Relaxed structures: I4/mmm Pt2Si(101) on P4/mmm MnIr(110)

2 cells of Pt2Si(101) on 2 of MnIr(110), with [010] along [1-10]; the film is strained by +0.8% and −2.0% in the plane and +1.0% along its normal. The learned potential PET-MAD placed the film on the substrate, for up to three pairs of terminations. DFT then relaxed up to 6 Å on each side of the interface, with the rest of the substrate held and the rest of the film rigid, and the same atoms of each slab alone.

The interface (12 Ir, 12 Mn, 16 Pt and 8 Si atoms), relaxed in r2SCAN+rVV10:
48
Lattice="0 3.8584 0 -7.1964 0 0 0 0 35.84" pbc="T T F"
Ir -5.397 0 6.51
Ir -1.799 0 6.51
Mn -3.598 1.929 6.51
Mn 0 1.929 6.51
Mn -3.598 0 8.44
Mn 0 0 8.44
Ir -5.397 1.929 8.44
Ir -1.799 1.929 8.44
Ir -5.397 0 10.369
Ir -1.799 0 10.369
Mn -3.598 1.929 10.369
Mn 0 1.929 10.369
Mn -3.584 0.003 12.293
Ir -5.382 1.933 12.307
Ir -1.784 1.927 12.307
Mn -7.182 3.857 12.293
Ir -1.77 0.006 14.238
Mn -7.168 1.936 14.24
Mn -3.57 1.925 14.242
Ir -5.367 3.855 14.238
Mn -7.17 0.068 16.058
Mn -3.572 3.795 16.061
Ir -5.357 1.872 16.239
Ir -1.757 1.991 16.238
Pt -3.443 1.026 18.265
Pt -7.039 2.85 18.266
Si -5.779 0.927 18.576
Si -2.18 2.95 18.568
Pt -1.097 0.947 19.747
Pt -4.693 2.93 19.749
Pt -5.942 0.99 21.283
Pt -2.343 2.888 21.283
Si -1.121 0.967 22.137
Si -4.719 2.912 22.138
Pt -3.485 0.975 22.95
Pt -7.083 2.904 22.95
Pt -1.002 0.974 24.594
Pt -4.6 2.904 24.594
Si -3.358 0.975 25.41
Si -6.956 2.904 25.41
Pt -5.711 0.974 26.259
Pt -2.113 2.903 26.259
Pt -3.34 0.974 27.837
Pt -6.938 2.904 27.837
Si -5.785 0.976 28.805
Si -2.187 2.905 28.805
Pt -0.955 0.976 29.314
Pt -4.553 2.906 29.314

The strained slab of I4/mmm Pt2Si(101) alone (16 Pt and 8 Si atoms), relaxed in r2SCAN+rVV10:
24
Lattice="0 3.8584 0 -7.1964 0 0 0 0 25.6" pbc="T T F"
Pt -3.55 0.975 7.223
Pt -7.148 2.904 7.223
Si -5.917 0.975 7.779
Si -2.319 2.904 7.779
Pt -1.143 0.975 8.698
Pt -4.741 2.904 8.698
Pt -5.931 0.975 10.301
Pt -2.333 2.904 10.301
Si -1.08 0.975 11.144
Si -4.678 2.904 11.144
Pt -3.423 0.975 11.982
Pt -7.022 2.904 11.982
Pt -0.94 0.975 13.626
Pt -4.538 2.904 13.626
Si -3.297 0.975 14.442
Si -6.895 2.904 14.442
Pt -5.649 0.974 15.291
Pt -2.051 2.904 15.291
Pt -3.278 0.974 16.869
Pt -6.876 2.904 16.869
Si -5.723 0.976 17.837
Si -2.125 2.906 17.837
Pt -0.894 0.977 18.346
Pt -4.492 2.906 18.346
